Relaxed structures: Im-3m Nb(110) on I4/mcm Co2B(211)

7 cells of Nb(110) on 2 of Co2B(211), with [3-3-1] along [11-3]; the film is strained by +2.8% and −4.9% in the plane and +1.2% along its normal. The learned potential PET-MAD placed the film on the substrate, for up to three pairs of terminations. DFT then relaxed up to 6 Å on each side of the interface, with the rest of the substrate held and the rest of the film rigid, and the same atoms of each slab alone.

The strained slab of Im-3m Nb(110) alone (Nb35), relaxed in r2SCAN+rVV10:
35
Lattice="3.3175 6.4487 0 -4.8249 6.4487 0 0 0 22.4" pbc="T T F"
Nb -0.027 4.08 6.572
Nb -3.043 5.003 6.571
Nb 2.085 5.924 6.572
Nb -0.93 6.843 6.571
Nb -3.945 7.769 6.571
Nb 1.183 8.689 6.573
Nb -1.832 9.609 6.573
Nb -0.625 1.777 8.824
Nb 1.486 3.619 8.824
Nb -1.53 4.54 8.823
Nb 0.581 6.383 8.823
Nb -2.434 7.304 8.822
Nb -0.323 9.147 8.823
Nb -1.228 11.911 8.823
Nb -0.017 4.08 11.201
Nb -3.033 5.001 11.201
Nb 2.094 5.923 11.201
Nb -0.922 6.844 11.201
Nb -3.937 7.765 11.201
Nb 1.189 8.686 11.201
Nb -1.826 9.608 11.201
Nb -0.621 1.781 13.56
Nb 1.491 3.623 13.56
Nb -1.525 4.545 13.56
Nb 0.586 6.387 13.56
Nb -2.43 7.308 13.56
Nb -0.319 9.151 13.56
Nb -1.223 11.915 13.56
Nb -0.021 4.082 15.815
Nb -3.036 5.004 15.815
Nb 2.091 5.925 15.815
Nb -0.925 6.846 15.815
Nb -3.941 7.767 15.815
Nb 1.186 8.689 15.815
Nb -1.83 9.61 15.815
